Relaxed crystal structures

YPt5Al (P4/mmm), relaxed in r2SCAN:
{"group": "P4/mmm", "cell": {"a": 4.027, "c": 7.271}, "sites": [["Y", "1a", 0, 0, 0], ["Pt", "1c", 0.5, 0.5, 0], ["Pt", "4i", 0, 0.5, 0.2932], ["Al", "1d", 0.5, 0.5, 0.5]]}

TaPt5Zn (P4/mmm), relaxed in r2SCAN:
{"group": "P4/mmm", "cell": {"a": 3.972, "c": 7.057}, "sites": [["Ta", "1a", 0, 0, 0], ["Pt", "1c", 0.5, 0.5, 0], ["Pt", "4i", 0, 0.5, 0.2718], ["Zn", "1d", 0.5, 0.5, 0.5]]}

HfPt5Al (P4/mmm), relaxed in r2SCAN:
{"group": "P4/mmm", "cell": {"a": 3.976, "c": 7.179}, "sites": [["Pt", "1a", 0, 0, 0], ["Hf", "1c", 0.5, 0.5, 0], ["Pt", "4i", 0, 0.5, 0.2826], ["Al", "1d", 0.5, 0.5, 0.5]]}

ScPt5Ge (P4/mmm), relaxed in LDA:
{"group": "P4/mmm", "cell": {"a": 3.926, "c": 7.043}, "sites": [["Sc", "1a", 0, 0, 0], ["Pt", "1c", 0.5, 0.5, 0], ["Pt", "4i", 0, 0.5, 0.2811], ["Ge", "1d", 0.5, 0.5, 0.5]]}

HfPt5In (P4/mmm), relaxed in LDA:
{"group": "P4/mmm", "cell": {"a": 3.934, "c": 7.63}, "sites": [["Hf", "1a", 0, 0, 0], ["Pt", "1c", 0.5, 0.5, 0], ["Pt", "4i", 0, 0.5, 0.2552], ["In", "1d", 0.5, 0.5, 0.5]]}

HfPt5Ga (P4/mmm), relaxed in r2SCAN:
{"group": "P4/mmm", "cell": {"a": 3.995, "c": 7.129}, "sites": [["Hf", "1a", 0, 0, 0], ["Pt", "1c", 0.5, 0.5, 0], ["Pt", "4i", 0, 0.5, 0.2795], ["Ga", "1d", 0.5, 0.5, 0.5]]}
